Relaxed structures from a DFT study of the reaction Sn (adatom) + Si (top layer) → Sn (top layer) + Si (adatom) (incorporation of an adatom) on clean Si(001)-2×1

They can include metastable forms and reference structures, such as a clean host or a free molecule. Learned potentials proposed many of the starting structures, and made any amorphous part.

A slab (H32Si112Sn), relaxed in r2SCAN+rVV10 with the first 64 atoms held:
145
Lattice="15.3748 0 0 0 15.3748 0 0 0 25" pbc="T T F"
H 1.922 0.789 6
H 5.766 0.789 6
H 9.609 0.789 6
H 13.453 0.789 6
H 1.922 3.055 6
H 5.766 3.055 6
H 9.609 3.055 6
H 13.453 3.055 6
H 1.922 4.633 6
H 5.766 4.633 6
H 9.609 4.633 6
H 13.453 4.633 6
H 1.922 6.899 6
H 5.766 6.899 6
H 9.609 6.899 6
H 13.453 6.899 6
H 1.922 8.476 6
H 5.766 8.476 6
H 9.609 8.476 6
H 13.453 8.476 6
H 1.922 10.742 6
H 5.766 10.742 6
H 9.609 10.742 6
H 13.453 10.742 6
H 1.922 12.32 6
H 5.766 12.32 6
H 9.609 12.32 6
H 13.453 12.32 6
H 1.922 14.586 6
H 5.766 14.586 6
H 9.609 14.586 6
H 13.453 14.586 6
Si 1.922 1.922 6.968
Si 5.766 1.922 6.968
Si 9.609 1.922 6.968
Si 13.453 1.922 6.968
Si 1.922 5.766 6.968
Si 5.766 5.766 6.968
Si 9.609 5.766 6.968
Si 13.453 5.766 6.968
Si 1.922 9.609 6.968
Si 5.766 9.609 6.968
Si 9.609 9.609 6.968
Si 13.453 9.609 6.968
Si 1.922 13.453 6.968
Si 5.766 13.453 6.968
Si 9.609 13.453 6.968
Si 13.453 13.453 6.968
Si 0 1.922 8.327
Si 3.844 1.922 8.327
Si 7.687 1.922 8.327
Si 11.531 1.922 8.327
Si 0 5.766 8.327
Si 3.844 5.766 8.327
Si 7.687 5.766 8.327
Si 11.531 5.766 8.327
Si 0 9.609 8.327
Si 3.844 9.609 8.327
Si 7.687 9.609 8.327
Si 11.531 9.609 8.327
Si 0 13.453 8.327
Si 3.844 13.453 8.327
Si 7.687 13.453 8.327
Si 11.531 13.453 8.327
Si 3.858 0.006 9.691
Si 7.617 0 9.682
Si 11.546 -0.001 9.681
Si 15.326 0.008 9.696
Si 3.895 3.84 9.671
Si 7.697 3.836 9.671
Si 11.583 3.843 9.681
Si 15.357 3.839 9.679
Si 3.854 7.685 9.689
Si 7.64 7.698 9.666
Si 11.543 7.691 9.677
Si 15.315 7.688 9.681
Si 3.897 11.531 9.688
Si 7.663 11.522 9.706
Si 11.584 11.53 9.687
Si 15.373 11.53 9.695
Si 1.945 3.86 10.945
Si 9.582 7.691 10.94
Si 9.575 15.371 10.933
Si 1.906 0.024 10.98
Si 9.643 3.864 10.97
Si 1.884 7.705 10.959
Si 1.961 11.514 10.98
Si 9.637 11.506 10.973
Si 5.806 3.801 11.074
Si 13.474 3.837 11.12
Si 5.76 7.716 11.101
Si 13.418 7.703 11.118
Si 13.481 11.541 11.127
Si 5.73 15.365 11.147
Si 13.424 15.371 11.135
Si 5.768 11.513 11.159
Si 9.606 1.917 12.266
Si 1.949 1.974 12.316
Si 1.849 5.771 12.272
Si 9.58 5.8 12.299
Si 1.948 9.594 12.332
Si 9.594 9.573 12.314
Si 1.932 13.46 12.284
Si 9.604 13.452 12.271
Si 5.831 5.741 12.384
Si 5.785 1.922 12.545
Si 13.431 1.919 12.534
Si 13.412 5.768 12.491
Si 13.462 9.625 12.524
Si 13.456 13.456 12.548
Si 5.721 9.592 12.583
Si 5.761 13.444 12.558
Si 3.819 5.759 13.55
Si 0.074 1.823 13.799
Si 7.796 1.775 13.809
Si 11.417 2.03 13.806
Si 11.431 5.689 13.786
Si 7.729 5.814 13.792
Si 0.011 5.93 13.781
Si 0.088 9.499 13.802
Si 7.748 9.534 13.816
Si 11.46 9.707 13.799
Si 3.742 13.325 13.827
Si 11.427 13.357 13.8
Si 0.112 13.549 13.799
Si 7.787 13.573 13.809
Si 3.793 2.035 13.858
Si 3.707 9.551 13.903
Si 10.534 0.002 14.548
Si 8.658 3.812 14.48
Si 0.808 3.9 14.503
Si 0.98 11.51 14.54
Si 8.667 11.544 14.497
Si 10.652 7.702 14.63
Si 2.872 15.368 14.57
Si 3.106 4.003 15.036
Si 2.909 7.537 14.981
Si 0.639 0.006 15.23
Si 10.876 3.864 15.23
Si 3.192 11.481 15.235
Si 10.888 11.53 15.232
Si 0.527 7.686 15.283
Si 8.308 15.363 15.288
Sn 8.169 7.659 15.684
Si 4.307 5.876 15.902

A slab (H32Si112Sn), relaxed in r2SCAN+rVV10 with the first 64 atoms held:
145
Lattice="15.3748 0 0 0 15.3748 0 0 0 25" pbc="T T F"
H 1.922 0.789 6
H 5.766 0.789 6
H 9.609 0.789 6
H 13.453 0.789 6
H 1.922 3.055 6
H 5.766 3.055 6
H 9.609 3.055 6
H 13.453 3.055 6
H 1.922 4.633 6
H 5.766 4.633 6
H 9.609 4.633 6
H 13.453 4.633 6
H 1.922 6.899 6
H 5.766 6.899 6
H 9.609 6.899 6
H 13.453 6.899 6
H 1.922 8.476 6
H 5.766 8.476 6
H 9.609 8.476 6
H 13.453 8.476 6
H 1.922 10.742 6
H 5.766 10.742 6
H 9.609 10.742 6
H 13.453 10.742 6
H 1.922 12.32 6
H 5.766 12.32 6
H 9.609 12.32 6
H 13.453 12.32 6
H 1.922 14.586 6
H 5.766 14.586 6
H 9.609 14.586 6
H 13.453 14.586 6
Si 1.922 1.922 6.968
Si 5.766 1.922 6.968
Si 9.609 1.922 6.968
Si 13.453 1.922 6.968
Si 1.922 5.766 6.968
Si 5.766 5.766 6.968
Si 9.609 5.766 6.968
Si 13.453 5.766 6.968
Si 1.922 9.609 6.968
Si 5.766 9.609 6.968
Si 9.609 9.609 6.968
Si 13.453 9.609 6.968
Si 1.922 13.453 6.968
Si 5.766 13.453 6.968
Si 9.609 13.453 6.968
Si 13.453 13.453 6.968
Si 0 1.922 8.327
Si 3.844 1.922 8.327
Si 7.687 1.922 8.327
Si 11.531 1.922 8.327
Si 0 5.766 8.327
Si 3.844 5.766 8.327
Si 7.687 5.766 8.327
Si 11.531 5.766 8.327
Si 0 9.609 8.327
Si 3.844 9.609 8.327
Si 7.687 9.609 8.327
Si 11.531 9.609 8.327
Si 0 13.453 8.327
Si 3.844 13.453 8.327
Si 7.687 13.453 8.327
Si 11.531 13.453 8.327
Si 7.677 0.008 9.694
Si 11.583 0.009 9.695
Si 15.345 0.001 9.69
Si 3.857 3.839 9.674
Si 7.64 3.842 9.685
Si 11.552 3.844 9.678
Si 15.336 3.832 9.658
Si 3.899 7.691 9.674
Si 7.662 7.69 9.687
Si 11.575 7.685 9.687
Si 15.37 7.697 9.669
Si 3.864 11.533 9.686
Si 7.649 11.523 9.707
Si 11.538 11.528 9.701
Si 15.305 11.528 9.687
Si 3.894 15.372 9.671
Si 1.897 3.842 10.937
Si 1.951 7.688 10.94
Si 1.891 11.529 10.938
Si 1.945 15.37 10.936
Si 9.636 0.034 10.986
Si 9.596 3.88 10.959
Si 9.619 7.722 10.965
Si 9.597 11.501 11.012
Si 5.735 3.838 11.114
Si 13.459 3.806 11.084
Si 5.773 7.704 11.127
Si 13.492 7.715 11.098
Si 5.742 11.525 11.143
Si 5.778 15.359 11.118
Si 13.468 0 11.159
Si 13.417 11.519 11.154
Si 1.923 1.919 12.259
Si 9.684 1.989 12.324
Si 1.903 5.763 12.262
Si 9.528 5.802 12.29
Si 1.92 9.609 12.269
Si 1.923 13.451 12.264
Si 9.625 13.465 12.294
Si 13.53 5.753 12.397
Si 9.588 9.579 12.382
Si 5.717 1.907 12.504
Si 5.704 5.758 12.492
Si 5.759 13.456 12.544
Si 13.46 1.93 12.565
Si 5.775 9.615 12.558
Si 13.442 9.592 12.571
Si 13.453 13.444 12.561
Si 11.506 5.746 13.547
Si 3.725 1.806 13.803
Si 7.731 1.888 13.764
Si 0.117 2.029 13.798
Si 0.079 5.656 13.791
Si 3.716 5.874 13.786
Si 7.672 5.873 13.776
Si 3.74 9.493 13.795
Si 0.104 9.716 13.799
Si 0.111 13.341 13.805
Si 7.785 13.378 13.806
Si 11.432 13.531 13.823
Si 3.736 13.555 13.8
Si 11.464 1.917 13.888
Si 11.452 9.428 13.911
Si 7.764 9.594 13.853
Si 2.841 3.844 14.521
Si 8.597 3.898 14.455
Si 0.973 7.68 14.527
Si 2.864 11.519 14.537
Si 8.774 15.34 14.54
Si 0.998 15.372 14.534
Si 10.532 11.488 14.57
Si 10.895 3.951 15.029
Si 10.706 7.472 15.086
Si 8.306 11.514 15.131
Si 10.973 0.013 15.257
Si 0.615 3.849 15.253
Si 3.201 7.68 15.254
Si 0.639 11.526 15.259
Si 3.22 15.367 15.266
Sn 8.074 7.685 15.667
Si 12.164 5.791 15.865

A slab (H32Si112Sn), relaxed in r2SCAN+rVV10 with the first 64 atoms held:
145
Lattice="15.3748 0 0 0 15.3748 0 0 0 25" pbc="T T F"
H 1.922 0.789 6
H 5.766 0.789 6
H 9.609 0.789 6
H 13.453 0.789 6
H 1.922 3.055 6
H 5.766 3.055 6
H 9.609 3.055 6
H 13.453 3.055 6
H 1.922 4.633 6
H 5.766 4.633 6
H 9.609 4.633 6
H 13.453 4.633 6
H 1.922 6.899 6
H 5.766 6.899 6
H 9.609 6.899 6
H 13.453 6.899 6
H 1.922 8.476 6
H 5.766 8.476 6
H 9.609 8.476 6
H 13.453 8.476 6
H 1.922 10.742 6
H 5.766 10.742 6
H 9.609 10.742 6
H 13.453 10.742 6
H 1.922 12.32 6
H 5.766 12.32 6
H 9.609 12.32 6
H 13.453 12.32 6
H 1.922 14.586 6
H 5.766 14.586 6
H 9.609 14.586 6
H 13.453 14.586 6
Si 1.922 1.922 6.968
Si 5.766 1.922 6.968
Si 9.609 1.922 6.968
Si 13.453 1.922 6.968
Si 1.922 5.766 6.968
Si 5.766 5.766 6.968
Si 9.609 5.766 6.968
Si 13.453 5.766 6.968
Si 1.922 9.609 6.968
Si 5.766 9.609 6.968
Si 9.609 9.609 6.968
Si 13.453 9.609 6.968
Si 1.922 13.453 6.968
Si 5.766 13.453 6.968
Si 9.609 13.453 6.968
Si 13.453 13.453 6.968
Si 0 1.922 8.327
Si 3.844 1.922 8.327
Si 7.687 1.922 8.327
Si 11.531 1.922 8.327
Si 0 5.766 8.327
Si 3.844 5.766 8.327
Si 7.687 5.766 8.327
Si 11.531 5.766 8.327
Si 0 9.609 8.327
Si 3.844 9.609 8.327
Si 7.687 9.609 8.327
Si 11.531 9.609 8.327
Si 0 13.453 8.327
Si 3.844 13.453 8.327
Si 7.687 13.453 8.327
Si 11.531 13.453 8.327
Si 3.859 -0.001 9.682
Si 7.635 0.008 9.698
Si 11.543 0.008 9.697
Si 15.308 0 9.682
Si 0 3.833 9.664
Si 3.897 3.837 9.67
Si 7.664 3.839 9.682
Si 11.58 3.844 9.681
Si 3.86 7.69 9.679
Si 7.628 7.689 9.686
Si 11.546 7.688 9.683
Si 15.33 7.697 9.662
Si 3.905 11.535 9.677
Si 7.691 11.526 9.705
Si 11.582 11.527 9.699
Si 15.349 11.528 9.694
Si 1.952 3.844 10.939
Si 1.894 7.691 10.937
Si 1.952 11.53 10.938
Si 1.89 15.371 10.937
Si 9.585 0.03 10.988
Si 9.624 3.874 10.954
Si 9.582 7.72 10.954
Si 9.651 11.497 11.009
Si 5.774 3.826 11.117
Si 13.498 3.814 11.087
Si 5.73 7.698 11.13
Si 13.453 7.719 11.093
Si 5.789 11.536 11.129
Si 5.734 15.366 11.139
Si 13.423 15.364 11.147
Si 13.468 11.511 11.16
Si 1.921 1.919 12.258
Si 9.626 1.989 12.332
Si 1.904 5.768 12.262
Si 9.528 5.8 12.265
Si 1.923 9.609 12.268
Si 1.924 13.451 12.265
Si 9.618 13.462 12.295
Si 13.528 5.762 12.4
Si 9.643 9.57 12.375
Si 5.742 1.911 12.543
Si 13.479 1.923 12.542
Si 5.701 5.748 12.491
Si 5.76 9.626 12.535
Si 13.436 9.587 12.583
Si 13.455 13.441 12.558
Si 5.768 13.451 12.553
Si 11.495 5.754 13.536
Si 7.688 5.836 13.748
Si 0.117 1.805 13.8
Si 7.748 1.771 13.837
Si 3.721 2.028 13.804
Si 3.714 5.659 13.787
Si 0.079 5.87 13.79
Si 0.106 9.49 13.799
Si 7.754 9.53 13.816
Si 3.741 9.717 13.798
Si 3.738 13.346 13.804
Si 11.44 13.319 13.834
Si 0.112 13.55 13.801
Si 7.795 13.555 13.813
Si 11.487 2.017 13.852
Si 11.439 9.532 13.915
Si 0.973 3.847 14.524
Si 8.525 3.835 14.465
Si 2.844 7.69 14.528
Si 0.994 11.517 14.535
Si 8.67 11.525 14.513
Si 2.84 15.37 14.535
Si 10.564 15.355 14.576
Si 10.827 3.984 15.034
Si 10.781 7.512 15.051
Si 10.878 11.47 15.223
Si 3.198 3.85 15.256
Si 0.613 7.674 15.256
Si 3.218 11.528 15.258
Si 0.618 15.365 15.266
Si 8.333 15.353 15.266
Sn 8.158 7.637 15.658
Si 12.171 5.777 15.861

A slab (H32Si112Sn), relaxed in r2SCAN+rVV10 with the first 64 atoms held:
145
Lattice="15.3748 0 0 0 15.3748 0 0 0 25" pbc="T T F"
H 1.922 0.789 6
H 5.766 0.789 6
H 9.609 0.789 6
H 13.453 0.789 6
H 1.922 3.055 6
H 5.766 3.055 6
H 9.609 3.055 6
H 13.453 3.055 6
H 1.922 4.633 6
H 5.766 4.633 6
H 9.609 4.633 6
H 13.453 4.633 6
H 1.922 6.899 6
H 5.766 6.899 6
H 9.609 6.899 6
H 13.453 6.899 6
H 1.922 8.476 6
H 5.766 8.476 6
H 9.609 8.476 6
H 13.453 8.476 6
H 1.922 10.742 6
H 5.766 10.742 6
H 9.609 10.742 6
H 13.453 10.742 6
H 1.922 12.32 6
H 5.766 12.32 6
H 9.609 12.32 6
H 13.453 12.32 6
H 1.922 14.586 6
H 5.766 14.586 6
H 9.609 14.586 6
H 13.453 14.586 6
Si 1.922 1.922 6.968
Si 5.766 1.922 6.968
Si 9.609 1.922 6.968
Si 13.453 1.922 6.968
Si 1.922 5.766 6.968
Si 5.766 5.766 6.968
Si 9.609 5.766 6.968
Si 13.453 5.766 6.968
Si 1.922 9.609 6.968
Si 5.766 9.609 6.968
Si 9.609 9.609 6.968
Si 13.453 9.609 6.968
Si 1.922 13.453 6.968
Si 5.766 13.453 6.968
Si 9.609 13.453 6.968
Si 13.453 13.453 6.968
Si 0 1.922 8.327
Si 3.844 1.922 8.327
Si 7.687 1.922 8.327
Si 11.531 1.922 8.327
Si 0 5.766 8.327
Si 3.844 5.766 8.327
Si 7.687 5.766 8.327
Si 11.531 5.766 8.327
Si 0 9.609 8.327
Si 3.844 9.609 8.327
Si 7.687 9.609 8.327
Si 11.531 9.609 8.327
Si 0 13.453 8.327
Si 3.844 13.453 8.327
Si 7.687 13.453 8.327
Si 11.531 13.453 8.327
Si 3.848 0.003 9.677
Si 7.618 0 9.684
Si 15.322 0.011 9.662
Si 3.902 3.842 9.676
Si 7.69 3.844 9.708
Si 11.579 3.844 9.701
Si 15.345 3.837 9.695
Si 3.866 7.687 9.68
Si 7.642 7.694 9.697
Si 11.554 7.691 9.689
Si 15.315 7.688 9.681
Si 0.005 11.522 9.66
Si 3.901 11.534 9.67
Si 7.672 11.525 9.688
Si 11.58 11.53 9.682
Si 11.532 15.37 9.691
Si 1.884 0.005 10.938
Si 1.949 3.839 10.938
Si 1.898 7.684 10.935
Si 1.955 11.533 10.937
Si 9.56 0.003 10.965
Si 9.649 3.842 11.018
Si 9.604 7.695 10.975
Si 9.632 11.522 10.97
Si 5.717 0.018 11.124
Si 13.444 0.031 11.096
Si 5.784 3.842 11.127
Si 5.74 7.685 11.139
Si 13.43 7.681 11.142
Si 5.778 11.542 11.117
Si 13.504 11.505 11.078
Si 13.464 3.816 11.162
Si 1.911 1.921 12.272
Si 9.63 1.896 12.339
Si 1.924 5.763 12.261
Si 9.605 5.801 12.337
Si 1.928 9.607 12.256
Si 9.63 9.613 12.331
Si 9.529 13.44 12.295
Si 1.9 13.456 12.261
Si 13.53 13.448 12.398
Si 5.753 1.931 12.543
Si 5.76 5.755 12.537
Si 13.468 5.754 12.542
Si 5.738 9.627 12.516
Si 13.486 9.621 12.53
Si 5.707 13.469 12.512
Si 13.416 1.89 12.595
Si 11.513 13.457 13.557
Si 0.091 1.803 13.806
Si 7.765 1.807 13.808
Si 3.73 2.031 13.803
Si 3.738 5.657 13.795
Si 11.472 5.668 13.834
Si 7.755 5.848 13.826
Si 0.116 5.864 13.796
Si 0.122 9.497 13.792
Si 7.744 9.583 13.777
Si 3.732 9.728 13.798
Si 11.502 9.71 13.846
Si 3.707 13.359 13.789
Si 0.077 13.56 13.792
Si 7.674 13.675 13.812
Si 11.395 1.849 13.907
Si 8.502 11.647 14.442
Si 2.825 0.011 14.533
Si 0.985 3.829 14.538
Si 8.65 3.823 14.505
Si 2.861 7.69 14.529
Si 0.977 11.538 14.521
Si 10.674 7.685 14.677
Si 10.791 11.685 15.021
Si 10.597 15.22 15.003
Si 10.863 3.803 15.194
Si 8.218 0.029 15.309
Si 3.209 3.846 15.257
Si 0.635 7.682 15.253
Si 3.201 11.545 15.254
Si 0.598 15.364 15.264
Sn 8.186 7.732 15.683
Si 12.002 13.549 15.903

A slab (H32Si112Sn), relaxed in r2SCAN+rVV10 with the first 64 atoms held:
145
Lattice="15.3748 0 0 0 15.3748 0 0 0 25" pbc="T T F"
H 1.922 0.789 6
H 5.766 0.789 6
H 9.609 0.789 6
H 13.453 0.789 6
H 1.922 3.055 6
H 5.766 3.055 6
H 9.609 3.055 6
H 13.453 3.055 6
H 1.922 4.633 6
H 5.766 4.633 6
H 9.609 4.633 6
H 13.453 4.633 6
H 1.922 6.899 6
H 5.766 6.899 6
H 9.609 6.899 6
H 13.453 6.899 6
H 1.922 8.476 6
H 5.766 8.476 6
H 9.609 8.476 6
H 13.453 8.476 6
H 1.922 10.742 6
H 5.766 10.742 6
H 9.609 10.742 6
H 13.453 10.742 6
H 1.922 12.32 6
H 5.766 12.32 6
H 9.609 12.32 6
H 13.453 12.32 6
H 1.922 14.586 6
H 5.766 14.586 6
H 9.609 14.586 6
H 13.453 14.586 6
Si 1.922 1.922 6.968
Si 5.766 1.922 6.968
Si 9.609 1.922 6.968
Si 13.453 1.922 6.968
Si 1.922 5.766 6.968
Si 5.766 5.766 6.968
Si 9.609 5.766 6.968
Si 13.453 5.766 6.968
Si 1.922 9.609 6.968
Si 5.766 9.609 6.968
Si 9.609 9.609 6.968
Si 13.453 9.609 6.968
Si 1.922 13.453 6.968
Si 5.766 13.453 6.968
Si 9.609 13.453 6.968
Si 13.453 13.453 6.968
Si 0 1.922 8.327
Si 3.844 1.922 8.327
Si 7.687 1.922 8.327
Si 11.531 1.922 8.327
Si 0 5.766 8.327
Si 3.844 5.766 8.327
Si 7.687 5.766 8.327
Si 11.531 5.766 8.327
Si 0 9.609 8.327
Si 3.844 9.609 8.327
Si 7.687 9.609 8.327
Si 11.531 9.609 8.327
Si 0 13.453 8.327
Si 3.844 13.453 8.327
Si 7.687 13.453 8.327
Si 11.531 13.453 8.327
Si 3.837 0.011 9.662
Si 7.629 0 9.676
Si 11.548 0.003 9.683
Si 15.313 0.002 9.674
Si 3.905 3.839 9.678
Si 7.676 3.84 9.698
Si 11.573 3.838 9.702
Si 15.359 3.843 9.678
Si 3.879 7.693 9.698
Si 7.633 7.691 9.695
Si 11.538 7.692 9.699
Si 15.319 7.686 9.677
Si 3.892 11.523 9.658
Si 7.688 11.53 9.696
Si 11.589 11.528 9.693
Si 15.368 11.529 9.675
Si 1.886 0 10.939
Si 1.951 3.847 10.935
Si 1.898 7.691 10.937
Si 1.956 11.529 10.936
Si 9.582 15.359 10.945
Si 9.624 3.845 11.007
Si 9.574 7.713 10.984
Si 9.653 11.497 10.995
Si 5.711 0.031 11.082
Si 13.433 0.001 11.127
Si 5.787 3.842 11.136
Si 13.484 3.844 11.13
Si 13.435 7.684 11.128
Si 5.768 11.504 11.087
Si 13.499 11.521 11.12
Si 5.76 7.712 11.173
Si 1.918 1.925 12.259
Si 9.574 1.874 12.322
Si 1.924 5.768 12.261
Si 9.589 5.795 12.316
Si 1.933 9.611 12.267
Si 1.94 13.452 12.262
Si 9.674 13.452 12.285
Si 9.571 9.6 12.378
Si 5.683 13.459 12.394
Si 5.74 1.913 12.543
Si 13.477 1.923 12.534
Si 5.758 5.756 12.54
Si 13.465 5.761 12.535
Si 13.478 9.604 12.526
Si 13.509 13.446 12.51
Si 5.8 9.655 12.589
Si 7.698 13.478 13.556
Si 0.116 1.81 13.805
Si 3.724 2.035 13.797
Si 11.459 2.017 13.796
Si 3.736 5.663 13.795
Si 11.448 5.689 13.795
Si 7.752 5.834 13.826
Si 0.111 5.87 13.796
Si 0.117 9.5 13.797
Si 3.751 9.733 13.8
Si 11.482 9.696 13.805
Si 3.763 13.348 13.792
Si 11.526 13.294 13.789
Si 0.132 13.551 13.79
Si 7.725 1.781 13.869
Si 7.789 9.715 13.93
Si 0.998 3.843 14.533
Si 8.647 3.816 14.526
Si 2.867 7.701 14.531
Si 1.013 11.524 14.53
Si 10.726 15.321 14.518
Si 2.866 15.37 14.524
Si 10.657 7.707 14.638
Si 8.615 11.707 14.964
Si 8.428 15.213 15.049
Si 10.876 3.845 15.204
Si 3.221 3.85 15.261
Si 0.64 7.686 15.252
Si 3.24 11.543 15.261
Si 10.993 11.522 15.259
Si 0.641 15.363 15.256
Sn 8.205 7.719 15.688
Si 7.214 13.352 15.901

A slab (H32Si112Sn), relaxed in r2SCAN+rVV10 with the first 64 atoms held:
145
Lattice="15.3748 0 0 0 15.3748 0 0 0 25" pbc="T T F"
H 1.922 0.789 6
H 5.766 0.789 6
H 9.609 0.789 6
H 13.453 0.789 6
H 1.922 3.055 6
H 5.766 3.055 6
H 9.609 3.055 6
H 13.453 3.055 6
H 1.922 4.633 6
H 5.766 4.633 6
H 9.609 4.633 6
H 13.453 4.633 6
H 1.922 6.899 6
H 5.766 6.899 6
H 9.609 6.899 6
H 13.453 6.899 6
H 1.922 8.476 6
H 5.766 8.476 6
H 9.609 8.476 6
H 13.453 8.476 6
H 1.922 10.742 6
H 5.766 10.742 6
H 9.609 10.742 6
H 13.453 10.742 6
H 1.922 12.32 6
H 5.766 12.32 6
H 9.609 12.32 6
H 13.453 12.32 6
H 1.922 14.586 6
H 5.766 14.586 6
H 9.609 14.586 6
H 13.453 14.586 6
Si 1.922 1.922 6.968
Si 5.766 1.922 6.968
Si 9.609 1.922 6.968
Si 13.453 1.922 6.968
Si 1.922 5.766 6.968
Si 5.766 5.766 6.968
Si 9.609 5.766 6.968
Si 13.453 5.766 6.968
Si 1.922 9.609 6.968
Si 5.766 9.609 6.968
Si 9.609 9.609 6.968
Si 13.453 9.609 6.968
Si 1.922 13.453 6.968
Si 5.766 13.453 6.968
Si 9.609 13.453 6.968
Si 13.453 13.453 6.968
Si 0 1.922 8.327
Si 3.844 1.922 8.327
Si 7.687 1.922 8.327
Si 11.531 1.922 8.327
Si 0 5.766 8.327
Si 3.844 5.766 8.327
Si 7.687 5.766 8.327
Si 11.531 5.766 8.327
Si 0 9.609 8.327
Si 3.844 9.609 8.327
Si 7.687 9.609 8.327
Si 11.531 9.609 8.327
Si 0 13.453 8.327
Si 3.844 13.453 8.327
Si 7.687 13.453 8.327
Si 11.531 13.453 8.327
Si 7.62 0 9.679
Si 11.55 0.003 9.678
Si 15.311 0 9.681
Si 3.901 3.837 9.672
Si 7.681 3.849 9.699
Si 11.579 3.847 9.695
Si 15.355 3.841 9.684
Si 3.866 7.685 9.679
Si 7.638 7.69 9.693
Si 11.544 7.689 9.689
Si 15.325 7.683 9.668
Si 3.909 11.533 9.679
Si 7.67 11.528 9.689
Si 11.579 11.529 9.69
Si 15.364 11.535 9.68
Si 3.86 15.373 9.685
Si 9.582 0.019 10.925
Si 1.951 3.84 10.937
Si 1.899 7.684 10.933
Si 1.956 11.533 10.938
Si 1.889 15.373 10.939
Si 9.641 3.89 10.996
Si 9.59 7.718 10.975
Si 9.628 11.521 10.97
Si 13.423 0.002 11.137
Si 5.78 3.824 11.122
Si 13.477 3.835 11.138
Si 5.738 7.673 11.133
Si 13.443 7.668 11.109
Si 5.789 11.526 11.14
Si 13.482 11.539 11.123
Si 5.735 15.365 11.142
Si 9.573 13.472 12.245
Si 1.915 1.919 12.265
Si 9.589 1.931 12.281
Si 1.919 5.763 12.261
Si 9.587 5.83 12.347
Si 1.933 9.606 12.257
Si 9.585 9.618 12.335
Si 1.922 13.452 12.27
Si 5.758 1.911 12.546
Si 5.743 5.732 12.516
Si 13.465 5.76 12.534
Si 5.759 9.595 12.531
Si 13.514 9.595 12.482
Si 13.458 13.454 12.544
Si 13.447 1.916 12.554
Si 5.776 13.447 12.557
Si 11.529 9.639 13.745
Si 0.101 1.809 13.804
Si 7.768 1.781 13.822
Si 3.731 2.02 13.799
Si 11.416 2.027 13.809
Si 3.734 5.645 13.791
Si 11.468 5.7 13.828
Si 7.718 5.817 13.812
Si 0.109 5.87 13.795
Si 0.124 9.492 13.787
Si 7.751 9.572 13.815
Si 3.743 9.709 13.791
Si 3.742 13.341 13.805
Si 11.398 13.441 13.762
Si 0.105 13.56 13.808
Si 7.824 13.578 13.796
Si 0.988 3.839 14.532
Si 8.635 3.817 14.479
Si 2.86 7.678 14.527
Si 0.991 11.526 14.529
Si 2.85 15.367 14.539
Si 10.466 0.041 14.567
Si 10.661 7.7 14.666
Si 8.283 11.567 14.908
Si 10.892 11.5 15.01
Si 10.856 3.858 15.216
Si 3.211 3.837 15.256
Si 0.632 7.682 15.255
Si 3.214 11.521 15.252
Si 0.625 15.373 15.267
Si 8.249 15.364 15.308
Sn 8.202 7.709 15.72
Si 9.484 10.537 16.563
